Relaxed structures: P21/m TiS3(10-1) on Fd-3m Si(110)

2 cells of TiS3(10-1) on 3 of Si(110), with [010] along [1-1-2]; the film is strained by −1.5% and −2.3% in the plane and +1.6% along its normal. The learned potential PET-MAD placed the film on the substrate, for up to three pairs of terminations. DFT then relaxed up to 6 Å on each side of the interface, with the rest of the substrate held and the rest of the film rigid, and the same atoms of each slab alone.

The interface (6 H, 60 S, 72 Si and 20 Ti atoms), relaxed in r2SCAN+rVV10:
158
Lattice="3.8403 5.431 0 -7.6806 5.431 0 0 0 60.48" pbc="T T F"
H 0.008 2.223 7.557
H -5.749 4.58 7.557
H -1.909 4.58 7.557
H 1.932 4.58 7.557
H -3.832 7.654 7.557
H 0.008 7.654 7.557
Si 0.008 1.355 8.774
Si -5.753 5.451 8.773
Si -1.913 5.451 8.773
Si 1.927 5.451 8.773
Si -3.832 6.786 8.774
Si 0.008 6.786 8.774
Si -3.835 2.723 10.673
Si 0.006 2.723 10.673
Si -5.754 4.077 10.672
Si -1.914 4.077 10.672
Si 1.927 4.077 10.672
Si -3.835 8.154 10.673
Si 0.004 1.359 12.586
Si -5.758 5.435 12.587
Si -1.918 5.435 12.587
Si 1.922 5.435 12.587
Si -3.836 6.79 12.586
Si 0.004 6.79 12.586
Si -3.84 2.716 14.5
Si 0 2.716 14.5
Si -5.76 4.073 14.5
Si -1.92 4.073 14.5
Si 1.92 4.073 14.5
Si -3.84 8.146 14.5
Si 0 1.358 16.42
Si -5.76 5.431 16.42
Si -1.92 5.431 16.42
Si 1.92 5.431 16.42
Si -3.84 6.789 16.42
Si 0 6.789 16.42
Si -3.84 2.716 18.34
Si 0 2.716 18.34
Si -5.76 4.073 18.34
Si -1.92 4.073 18.34
Si 1.92 4.073 18.34
Si -3.84 8.146 18.34
Si 0 1.358 20.261
Si -5.76 5.431 20.261
Si -1.92 5.431 20.261
Si 1.92 5.431 20.261
Si -3.84 6.789 20.261
Si 0 6.789 20.261
Si -3.84 2.716 22.181
Si 0 2.716 22.181
Si -5.76 4.073 22.181
Si -1.92 4.073 22.181
Si 1.92 4.073 22.181
Si -3.84 8.146 22.181
Si 0 1.358 24.101
Si -5.76 5.431 24.101
Si -1.92 5.431 24.101
Si 1.92 5.431 24.101
Si -3.84 6.789 24.101
Si 0 6.789 24.101
Si -1.925 4.038 25.998
Si 1.913 4.049 26.012
Si -3.842 8.127 26.047
Si -1.916 9.459 25.954
Si -0.003 2.687 26.053
Si -0.003 8.113 26.057
Si -5.732 5.398 27.81
Si -1.942 5.382 27.899
Si 1.902 5.418 27.915
Si 0.012 1.274 27.963
Si -3.836 6.742 27.969
Si -0.032 6.723 28.001
Si -1.952 9.487 29.68
Si -0.001 2.68 29.839
Si -1.92 3.979 29.757
Si 1.909 4.022 29.77
Si -3.847 8.178 29.837
Si -0.042 8.174 29.863
S -5.723 5.481 31.221
S -1.935 5.076 31.546
S 1.811 4.953 31.692
S -0.19 2.198 31.969
S -3.61 8.03 31.973
S 0.274 7.527 32.093
Ti -3.657 10.658 32.798
Ti 1.968 2.805 33.228
Ti -1.945 3.602 33.497
S -4.367 3.306 33.576
S -2.424 5.882 34.267
S -5.943 6.277 34.283
Ti -0.24 6.302 34.35
S -1.662 1.341 34.508
S 0.246 4.014 34.546
S -4.141 9.191 34.56
S -2.233 3.756 36.603
S -0.331 6.544 36.669
S 0.548 1.828 36.994
S -5.437 3.977 36.996
S 2.468 4.543 36.994
S -3.517 6.693 36.996
Ti -1.866 1.49 37.326
Ti 0.055 4.205 37.326
Ti -3.68 4.78 38.533
Ti -1.76 7.496 38.533
S -0.107 2.298 38.861
S -6.095 4.443 38.866
S 1.813 5.014 38.861
S -4.175 7.158 38.866
S -3.32 2.503 39.275
S -1.4 5.219 39.275
S -3.845 4.909 41.222
S -1.925 7.624 41.222
S -1.071 2.972 41.632
S -7.055 5.122 41.634
S 0.849 5.688 41.632
S -5.135 7.837 41.634
Ti -3.484 2.634 41.963
Ti -1.564 5.349 41.963
Ti -5.298 5.925 43.17
Ti -3.378 8.64 43.17
S -0.033 0.156 43.503
S 1.887 2.872 43.503
S -1.726 3.442 43.499
S 0.194 6.158 43.499
S -4.938 3.648 43.912
S -3.018 6.363 43.912
S -5.463 6.053 45.859
S -3.543 8.768 45.859
S -0.993 0.835 46.271
S 0.927 3.55 46.271
S -2.689 4.117 46.269
S -0.769 6.832 46.269
Ti -5.102 3.778 46.6
Ti -3.182 6.494 46.6
Ti 0.764 1.638 47.808
Ti 2.684 4.354 47.808
S -1.652 1.3 48.14
S 0.269 4.016 48.14
S -3.344 4.587 48.136
S -1.424 7.302 48.136
S -6.556 4.792 48.549
S -4.636 7.508 48.549
S 0.603 1.758 50.421
S 2.523 4.473 50.421
S -2.708 2.072 50.938
S -0.788 4.788 50.938
S -4.319 5.239 50.926
S -2.399 7.954 50.926
Ti -6.738 4.912 51.235
Ti -4.818 7.628 51.235
Ti -0.743 2.712 52.269
Ti 1.177 5.428 52.269
S -5.005 5.724 52.786
S -3.085 8.439 52.786
S -3.112 2.349 52.936
S -1.192 5.064 52.936
S -0.5 0.506 53.146
S 1.42 3.222 53.146

The strained slab of P21/m TiS3(10-1) alone (60 S and 20 Ti atoms), relaxed in r2SCAN+rVV10:
80
Lattice="3.8403 5.431 0 -7.6806 5.431 0 0 0 34.56" pbc="T T F"
S -0.611 2.086 6.686
S 1.309 4.802 6.686
S -5.672 5.659 6.901
S -3.753 8.375 6.899
S -1.852 4.998 7.056
S 0.068 7.714 7.056
Ti 1.548 2.591 7.557
Ti 3.469 5.307 7.557
Ti -2.054 3.106 8.617
Ti -0.134 5.822 8.617
S -2.555 5.499 8.905
S -6.066 5.945 8.891
S -0.634 8.215 8.905
S -4.145 8.66 8.89
S 0.217 3.537 9.429
S 2.137 6.252 9.429
S -2.232 3.23 11.304
S -0.312 5.946 11.304
S 0.554 1.272 11.701
S 2.474 3.988 11.701
S -3.511 6.137 11.703
S -1.59 8.852 11.703
Ti 0.061 3.649 12.033
Ti 1.981 6.365 12.033
Ti -3.674 4.225 13.24
Ti -1.753 6.94 13.24
S -0.101 1.742 13.568
S 1.819 4.458 13.568
S -4.169 6.603 13.572
S -2.249 9.318 13.572
S -1.393 4.663 13.982
S 0.527 7.379 13.982
S -3.839 4.353 15.929
S -1.919 7.068 15.929
S -1.065 2.417 16.339
S 0.856 5.132 16.339
S -5.129 7.281 16.341
S -3.209 9.997 16.341
Ti -1.558 4.794 16.67
Ti 0.362 7.509 16.67
Ti -5.292 5.369 17.878
Ti -3.372 8.085 17.878
S -1.72 2.887 18.206
S 0.201 5.602 18.206
S -5.788 7.747 18.21
S -3.867 10.463 18.21
S -3.012 5.807 18.619
S -1.092 8.523 18.619
S -5.457 5.497 20.566
S -3.537 8.213 20.566
S 0.933 2.995 20.978
S -2.683 3.561 20.976
S 2.853 5.71 20.978
S -0.763 6.277 20.976
Ti -3.176 5.938 21.307
Ti -1.256 8.654 21.307
Ti -6.91 6.514 22.515
Ti -4.99 9.229 22.515
S 0.275 3.46 22.847
S -3.338 4.031 22.843
S 2.195 6.176 22.847
S -1.418 6.747 22.843
S -4.63 6.952 23.256
S -2.71 9.667 23.256
S 0.609 1.202 25.128
S 2.529 3.917 25.128
S -0.782 4.232 25.645
S -4.313 4.683 25.633
S 1.138 6.947 25.645
S -2.393 7.398 25.633
Ti -4.812 7.072 25.942
Ti -2.891 9.788 25.942
Ti -0.737 2.157 26.976
Ti 1.183 4.872 26.976
S -4.999 5.168 27.493
S -3.079 7.883 27.493
S -1.186 4.508 27.643
S 0.734 7.224 27.643
S 1.426 2.666 27.853
S 3.346 5.382 27.853
